Relaxed structures from a DFT study of an O vacancy near the interface of orthorhombic Hf0.5Zr0.5O2(100) on amorphous SiO2

They can include metastable forms and reference structures, such as a clean host or a free molecule. Learned potentials proposed many of the starting structures, and made any amorphous part.

A periodic cell (Hf50O347Si74Zr50, charge +2), relaxed in HSE06:
521
Lattice="11.3553 11.343 0 -11.2586 11.343 0 0 0 25.8547" pbc="T T T"
O -0.108 10.243 0.035
O -2.607 17.205 0.001
O -1.572 19.294 0.036
O -0.056 21.579 0.064
O 2.885 5.98 0.154
O -6.343 7.624 0.226
O 4.961 7.634 0.239
O -4.029 8.82 0.241
O -4.499 12.371 0.214
O 6.791 12.389 0.181
O 2.93 17.325 0.162
O 0.353 6.745 0.305
O 7.272 8.821 0.288
O -1.941 13.209 0.302
O 9.361 13.199 0.289
O 0.396 18.096 0.336
O -8.85 10.895 0.383
O 2.448 10.904 0.375
O 4.944 15.454 0.423
O -6.362 15.426 0.473
Zr -2.176 4.087 0.948
Hf 1.097 4.941 0.948
Hf -7.75 9.253 1.036
Zr -8.825 13.148 0.963
Zr 2.472 13.15 0.952
Zr -2.137 15.435 0.976
Hf 1.15 16.291 0.964
Hf 3.561 9.278 1.062
Zr 0.004 8.567 1.16
Zr 0.031 19.912 1.208
Zr 4.658 5.827 1.28
Zr -4.465 10.641 1.292
Zr 6.844 10.676 1.286
Zr 4.696 17.168 1.297
Hf -3.068 7.357 1.371
Hf -0.785 11.921 1.438
Hf 10.518 11.921 1.445
Hf -5.322 14.081 1.416
Hf 5.969 14.105 1.369
Hf -3.029 18.704 1.425
O -0.378 3.672 1.845
O -2.502 10.719 1.755
O 8.795 10.718 1.768
O -6.999 12.909 1.809
O 4.296 12.937 1.804
O -4.709 6.171 1.865
O 1.864 8.431 1.897
O -0.343 15.019 1.871
O -4.664 17.496 1.899
O 1.905 19.774 1.895
O -5.988 10.063 2.416
O 5.359 10.073 2.441
O 0.992 12.399 2.45
O 7.747 14.646 2.437
O 0.941 1.06 2.475
O 2.045 3.371 2.468
O -1.383 7.888 2.523
O -3.538 14.629 2.486
O 2.068 14.716 2.469
O -2.404 5.577 2.57
O -7.151 7.882 2.642
O -2.362 16.92 2.616
O -1.343 19.242 2.579
O 3.271 5.542 2.677
O 4.171 7.9 2.662
O -0.26 10.187 2.662
O 3.258 16.896 2.664
O -0.227 21.548 2.702
O -4.758 12.329 2.804
O 6.537 12.355 2.751
O 0.742 6.099 2.922
O -3.816 8.681 2.922
O 7.504 8.636 2.996
O 3.055 10.71 3.014
O 5.346 15.348 3.023
O 0.759 17.459 2.958
O -1.502 1.602 3.114
O -8.292 10.714 3.059
O -5.918 15.295 3.084
O -1.447 12.932 3.152
Zr 0.286 2.817 3.617
Zr -4.239 5.084 3.639
Zr 2.449 7.277 3.602
Zr -6.673 11.811 3.618
Zr 4.674 11.842 3.62
Zr 0.314 14.158 3.622
Zr 2.469 18.644 3.606
Zr -2.037 9.642 3.671
Zr 9.267 9.67 3.73
Zr -4.188 16.418 3.684
Hf -5.659 8.561 3.943
Hf 1.299 10.816 3.928
Hf 3.47 4.032 4.039
Hf -0.98 6.253 3.985
Hf 5.659 8.568 3.976
Hf -10.055 10.857 3.995
Hf 8.015 13.132 4.021
Hf 3.479 15.384 4.023
Hf -0.951 17.621 4.032
Hf -3.291 13.125 4.071
O -0.937 4.21 4.518
O -5.465 6.515 4.458
O 5.85 6.501 4.499
O 1.316 8.743 4.498
O 8.101 11.078 4.539
O -7.718 13.293 4.505
O 3.542 13.289 4.498
O 1.304 20.108 4.516
O -3.114 11.088 4.559
O -0.895 15.552 4.576
O 0.528 1.262 5.048
O -1.706 8.038 5.011
O -6.222 10.317 5.044
O 5.059 10.329 5.045
O 0.585 12.547 4.99
O 2.799 5.778 5.131
O -3.91 14.872 5.145
O 7.361 14.874 5.059
O 2.801 17.127 5.122
O -1.676 19.418 5.072
O 1.715 3.516 5.247
O -2.814 5.783 5.187
O -7.351 8.057 5.249
O -0.532 10.265 5.193
O -2.77 17.151 5.239
O 3.979 8.052 5.278
O 6.244 12.614 5.341
O 1.729 14.844 5.273
O -0.537 21.704 5.282
O -4.992 12.596 5.417
O -4.306 8.803 5.605
O 0.223 6.485 5.695
O 6.966 8.809 5.689
O -8.826 11.066 5.739
O 2.441 11.054 5.73
O 4.748 15.593 5.71
O 0.234 17.85 5.743
O 9.237 13.348 5.756
O -6.538 15.554 5.767
O -2.036 13.335 5.903
Zr 0.132 8.543 6.25
Zr -2.173 4.056 6.28
Zr 4.605 6.314 6.288
Zr -4.426 10.819 6.287
Zr 6.858 10.87 6.296
Zr -8.923 13.116 6.301
Zr 2.343 13.085 6.298
Zr -2.123 15.424 6.332
Zr 4.64 17.664 6.263
Zr 0.126 19.962 6.274
Hf -0.853 11.805 6.424
Hf -3.148 7.402 6.532
Hf -7.651 9.653 6.603
Hf 3.663 9.658 6.606
Hf 10.428 11.963 6.618
Hf 5.924 14.21 6.648
Hf -3.128 18.758 6.601
Hf 1.416 5.099 6.655
Hf -5.371 14.173 6.731
Hf 1.428 16.47 6.653
O -4.859 6.225 7.075
O 1.958 8.534 7.133
O -2.592 10.786 7.123
O -4.813 17.55 7.141
O 1.981 19.891 7.132
O -0.336 3.987 7.174
O 8.677 10.846 7.186
O -7.107 13.06 7.237
O 4.177 13.109 7.185
O -0.311 15.299 7.264
O 0.845 1.121 7.616
O -1.393 7.946 7.595
O 0.625 12.621 7.607
O 3.196 5.634 7.712
O -5.894 10.218 7.684
O 5.386 10.252 7.673
O 7.691 14.778 7.71
O 3.209 17.012 7.691
O -1.361 19.3 7.65
O -2.502 5.68 7.795
O -7.011 7.977 7.844
O -0.231 10.203 7.776
O -0.224 21.558 7.834
O 4.298 7.985 7.877
O -3.524 14.697 7.867
O -2.475 17.031 7.853
O 2.012 3.386 7.953
O 6.563 12.518 7.989
O 2.1 14.75 7.96
O -4.771 12.465 8.084
O -3.781 8.563 8.205
O 0.809 6.282 8.311
O 7.521 8.58 8.326
O 3.015 10.925 8.327
O -1.524 1.77 8.422
O -8.225 10.776 8.407
O 5.327 15.326 8.406
O 0.83 17.593 8.358
O -5.949 15.265 8.485
Zr 0.193 2.879 8.943
Zr -4.33 5.235 8.866
Zr 2.548 7.42 8.885
Zr -2.112 9.733 8.876
Zr 9.215 9.751 8.891
Zr 2.56 18.797 8.873
Zr -6.548 11.921 9.025
Zr 4.785 12.006 8.958
Zr 0.404 14.367 9.031
Zr -4.3 16.584 8.95
Hf -1.04 6.392 9.112
Hf 1.193 10.818 9.144
Hf -5.577 8.715 9.226
Hf -10.097 10.833 9.159
Hf -1.03 17.78 9.181
Hf 5.709 8.727 9.306
Hf 3.548 15.429 9.349
Hf 3.454 4.026 9.378
Hf 7.986 13.293 9.352
Hf -3.559 13.328 9.548
O -5.554 6.654 9.647
O -2.409 11.678 9.587
O 5.72 6.616 9.707
O 1.295 8.792 9.655
O 1.256 20.121 9.656
O -0.974 4.362 9.816
O -0.917 15.726 9.823
O 8.307 11.308 9.974
O -7.718 13.296 10.008
O 3.594 13.361 9.996
O 0.617 1.227 10.122
O -1.588 8.122 10.136
O 0.606 12.596 10.089
O -1.654 19.52 10.236
O 2.753 5.827 10.264
O -2.865 6.013 10.332
O 5.146 10.497 10.256
O 2.815 17.201 10.262
O -0.53 10.314 10.369
O -6.092 10.41 10.373
O 7.377 15.092 10.396
O -2.822 17.34 10.404
O -0.544 21.742 10.367
O -7.404 8.212 10.493
O 1.619 3.546 10.635
O 3.92 8.208 10.551
O -3.889 9.238 10.603
O 6.253 12.836 10.637
O 1.687 14.939 10.615
O -4.031 15.135 10.572
O -5.064 12.754 10.724
O 7.034 9.005 10.935
O 0.053 6.561 10.986
O 4.772 15.725 11.048
O 0.053 17.921 11.02
O -9.04 10.885 11.127
O 2.285 10.904 11.113
O -2.044 13.688 11.062
O -6.632 15.638 11.115
O -2.155 2.254 11.163
Zr 0.179 8.654 11.437
Zr 4.516 17.808 11.423
Zr 0.148 20.032 11.444
Zr -2.246 4.331 11.467
Zr 4.46 6.415 11.472
Hf -1.184 11.86 11.513
Zr -9.104 12.934 11.528
Zr 2.261 12.903 11.53
Zr -2.203 15.686 11.522
Hf -2.984 7.661 11.639
Zr 6.754 11.014 11.68
Hf 10.043 11.792 11.671
Hf -3.036 18.938 11.843
Hf 1.251 5.275 11.865
Hf 1.313 16.688 11.883
O -4.863 6.696 12.046
Zr -4.651 10.745 11.969
Hf 5.978 14.446 12.127
O 6.38 6.424 12.175
Hf -5.376 14.421 12.244
O 1.859 8.293 12.293
Hf -8.03 9.539 12.342
Hf 3.398 9.541 12.313
O -2.883 11.348 12.338
O 1.854 19.579 12.265
O -0.458 4.034 12.522
O -0.357 15.415 12.507
O 0.267 1.529 12.617
O 8.461 11.167 12.593
O 0.37 12.915 12.562
O -1.458 8.309 12.814
O 3.11 17.234 12.848
O 3 5.869 12.853
O -2.482 5.963 12.894
O -0.422 10.474 12.923
O -1.385 19.563 12.88
O -0.301 21.695 12.945
O -7.851 12.446 13.018
O 3.558 12.416 12.958
O -2.498 17.191 13.016
O -6.713 7.886 13.12
O -4.168 8.823 13.125
O 5.186 10.463 13.089
O -3.92 4.056 13.204
O 4.62 7.805 13.181
O -5.237 12.623 13.237
O 6.167 12.679 13.156
O 1.86 3.357 13.305
O -6.287 10.452 13.259
O 1.971 14.704 13.267
O -3.82 15.191 13.318
Si 0.256 2.913 13.43
Si -5.161 7.592 13.415
Si 0.361 14.285 13.398
O 7.285 8.351 13.518
Si 6.107 7.302 13.585
O 4.601 14.831 13.57
O 0.775 5.937 13.746
O -6.752 14.835 13.671
Si 4.87 11.916 13.795
O 0.898 17.255 13.787
Si -6.573 11.946 13.883
Si -1.012 9.398 13.976
Si -0.945 20.652 14.029
Si -3.457 5.402 14.076
O 2.705 9.943 14.147
O -8.716 9.926 14.165
Si -3.452 16.554 14.193
Si 2.239 6.211 14.325
Si 2.372 17.531 14.341
Si 3.114 3.597 14.443
Si 3.237 14.914 14.39
O -4.627 6.5 14.508
O -4.772 17.443 14.639
O 0.279 8.83 14.742
O -0.225 14.078 14.832
O 0.318 20.06 14.825
O -0.323 2.703 14.868
Si 1.842 9.028 15.148
O -2.173 9.617 15.086
O 9.184 9.631 15.135
O 2.832 4.986 15.203
O 2.49 7.539 15.175
O 2.986 16.294 15.184
O 2.606 18.859 15.197
Si 1.874 20.312 15.199
O -2.647 5.123 15.432
O 4.81 12.063 15.414
O -6.607 12.088 15.5
O 2.918 13.745 15.463
O -8.463 13.796 15.54
O -2.572 16.384 15.525
O -10.929 11.668 15.995
O 0.36 11.702 15.96
Si -0.284 1.795 16.206
Si -0.231 13.18 16.174
Si 4.142 13.215 16.376
O -1.783 7.416 16.453
Si -7.241 13.263 16.452
O 5.095 14.531 16.539
O -1.761 18.741 16.483
Si -2.13 8.994 16.609
O -1.787 13.017 16.562
O 9.524 12.95 16.612
O -6.261 14.557 16.612
Si -2.071 20.327 16.641
Si -1.921 5.832 16.716
O 1.736 9.633 16.662
O 1.793 20.924 16.708
Si -1.863 17.161 16.77
O -0.543 5.044 17.032
Si 0.502 10.568 17.131
O -0.461 16.416 17.086
Si 0.566 21.875 17.168
O 0.511 2.67 17.301
O -0.903 9.76 17.347
O 0.573 14.033 17.281
O 7.526 14.449 17.339
O -3.555 9.175 17.408
O 7.762 9.177 17.43
O -3.809 14.433 17.373
O -0.839 21.073 17.401
Si -5.258 14.954 17.818
Si 6.065 14.953 17.763
O -7.67 12.812 17.945
O 3.703 12.772 17.874
Si 8.728 13.546 17.88
Si -2.571 13.552 17.866
Si -0.246 3.852 18.108
O -2.719 5.613 18.08
Si -0.18 15.192 18.124
O 6.11 16.531 18.149
O -2.649 16.936 18.143
O -5.187 16.526 18.214
O -10.466 11.351 18.524
O 0.786 11.391 18.495
O -1.589 3.142 18.705
O -3.119 12.289 18.688
O 8.133 12.314 18.715
O -1.527 14.473 18.701
Si -4.262 8.94 18.885
Si 7.072 8.936 18.907
Si -4.001 5.84 19
O -5.733 14.103 19.103
O 5.582 14.114 19.05
Si -3.935 17.178 19.051
O -5.876 9.061 19.175
O 5.461 9.072 19.199
O 0.668 4.361 19.306
O -4.009 7.41 19.293
O 7.317 7.408 19.322
Si 4.281 13.208 19.347
O 0.722 15.672 19.344
Si -7.045 13.212 19.402
O 1.306 6.905 19.681
O 1.321 18.239 19.704
O -3.561 9.989 19.89
O 7.795 9.976 19.907
O 0.612 9.383 20.004
Si 0.305 10.948 19.976
Si -2.811 11.408 19.999
Si 8.499 11.418 20.002
Si 0.359 22.289 19.997
O 10.07 11.255 20.133
O 4.737 11.89 20.133
O 0.596 20.712 20.069
O -1.252 11.172 20.168
O -6.589 11.877 20.156
O -3.863 5.077 20.409
Si 1.173 5.443 20.36
O -8.239 8.723 20.437
O 3.327 14.012 20.396
Si 1.211 16.775 20.384
O 3.102 8.715 20.453
O -7.981 14.006 20.469
O -3.799 16.424 20.465
Si 1.562 8.238 20.564
Si -6.633 8.79 20.608
Si 4.705 8.804 20.63
Si 1.581 19.574 20.585
O 2.629 5.1 20.935
O 2.676 16.442 20.941
O 1.037 11.77 21.14
O -10.253 11.755 21.161
O 5.122 15.69 21.243
O -6.125 7.439 21.348
O -3.277 12.246 21.274
O 8.025 12.221 21.292
O -6.187 15.717 21.271
O 5.225 7.462 21.376
Si 3.606 15.245 21.444
Si 3.559 3.922 21.478
O 0.187 5.528 21.646
O -6.239 9.928 21.695
O 5.077 9.959 21.707
Si -6.575 11.493 21.732
Si 4.731 11.524 21.714
Si -4.676 15.964 21.737
Si 6.632 15.962 21.694
O 0.227 16.855 21.673
O 1.028 7.96 22.074
O 1.087 19.281 22.106
O -4.044 14.599 22.298
O 7.29 14.611 22.259
O -7.99 11.732 22.417
O 3.306 11.767 22.375
Si -4.026 13.003 22.448
Si 7.279 13.017 22.437
O 5.779 12.434 22.541
Si -9.562 11.965 22.586
Si 1.734 11.981 22.563
O -5.512 12.387 22.555
O -4.796 5.776 22.828
Si 0.452 6.627 22.811
Si 0.492 17.954 22.839
Si -5.84 7.014 22.884
Si 5.487 7.029 22.913
O -4.745 17.118 22.875
O 3.393 14.997 23.038
O 3.345 3.684 23.072
O 1.398 2.097 23.184
O 1.424 13.449 23.174
O -0.902 6.732 23.678
O 4.109 6.69 23.672
O -5.139 8.214 23.741
O -10.081 10.891 23.696
O 1.236 10.899 23.675
O 4.149 18.003 23.659
O -0.858 18.078 23.712
O 1.626 6.237 23.837
O 6.193 8.225 23.771
O -3.188 12.732 23.814
O 8.12 12.74 23.797
O 1.664 17.549 23.861
Si 2.541 14.17 24.14
Si 2.504 2.823 24.155
Si 2.835 6.934 24.668
Si 2.885 18.257 24.662
O -7.942 13.061 24.992
O 3.348 13.06 24.977
O 2.668 8.455 25.191
Si -5.414 8.656 25.247
O 2.727 19.785 25.17
Si -1.103 6.406 25.262
Si 5.899 8.665 25.274
Si -10.162 11.071 25.28
Si 1.144 11.081 25.258
Si -3.328 13.22 25.317
Si 7.979 13.227 25.298
Si -1.062 17.754 25.298
O 1.871 3.544 25.518
O -0.613 4.763 25.534
O 1.917 14.896 25.512
O -0.57 16.111 25.566
O -6.083 10.075 25.656
O 5.225 10.085 25.67
O -3.819 14.715 25.705
O 7.496 14.726 25.669
O 0.602 1.192 25.812
O -2.648 5.859 25.817
O -1.609 7.95 25.845
O 0.641 12.541 25.793
